Relaxed point defects in GaAl7Ag4Na4O16 (P1)

Each is one defect in a periodic cell, named by the atoms that it adds and removes. Nearby atoms may have rearranged, and its site needn't be the most stable one. Unless it was free, the lattice is the bulk crystal's, which may come from another functional.

Be in place of one Al atom (Ag8Al13BeGa2Na8O32, atomic moments summing to 0.9 μB), relaxed in r2SCAN:
64
Lattice="5.27 -5.4509 -6.9814 -5.2724 -5.4571 -6.9855 -5.2661 5.4933 -7.0187" pbc="T T T"
O -5.652 -4.664 -19.632
Be -5.26 -3.672 -18.301
O -3.617 -3.901 -18.068
O -6.139 -4.202 -17.01
Al -2.681 -4.389 -16.656
O -3.003 -6.08 -16.282
O -3.097 -3.28 -15.332
Al -2.641 -7.103 -14.89
Al -7.905 -1.637 -14.897
Al -2.667 -1.61 -14.906
Ag -5.48 -3.883 -14.837
O -0.899 -7.028 -14.605
O -0.935 -1.486 -14.58
O -6.182 -1.557 -14.54
O -3.567 -1.117 -13.481
O -3.514 -6.649 -13.434
O -8.747 -1.135 -13.435
Ag -2.731 -4.337 -13.277
Ga 0.007 -6.585 -13.058
Al -5.295 -1.026 -13.121
Ga -0.006 -1.001 -13.063
O -5.602 -4.802 -12.711
O -0.414 -4.788 -12.714
O -5.758 0.645 -12.725
O -5.594 -2.033 -11.693
O -0.331 -7.6 -11.586
O -0.409 -2.066 -11.612
Na -2.632 -7.261 -11.361
Al -5.224 -3.723 -11.356
Na -7.934 -1.722 -11.377
Na -2.727 -1.718 -11.403
Al -5.295 1.737 -11.407
Al 0.016 -3.758 -11.339
O 1.761 -3.89 -11.077
O -3.568 1.542 -11.087
O -3.499 -3.881 -11.016
O -6.215 1.244 -9.985
O -6.146 -4.254 -9.942
O -0.859 -4.33 -9.925
Na -0.043 -0.885 -9.668
Al -2.595 1.061 -9.695
Na -0.052 -6.53 -9.588
Al -2.591 -4.444 -9.615
Al 2.65 -4.411 -9.65
Na -5.305 -0.905 -9.629
O -3.01 -6.118 -9.275
O 2.278 -6.093 -9.298
O -2.948 -0.638 -9.318
O -3.041 2.148 -8.354
O -2.968 -3.357 -8.254
O 2.224 -3.321 -8.325
Al -2.575 -1.646 -7.915
Ag -5.407 1.654 -7.798
Ag -5.442 -3.888 -7.731
Ag -0.059 -3.828 -7.729
O -0.852 -1.494 -7.577
O -3.443 -1.189 -6.458
Ag -2.75 1.109 -6.291
Ag 2.631 -4.367 -6.223
Ag -2.975 -4.21 -6.149
Al 0.029 -1.047 -6.121
O -0.377 -2.06 -4.732
Na -2.762 -1.764 -4.353
Na -0.061 -1 -2.647
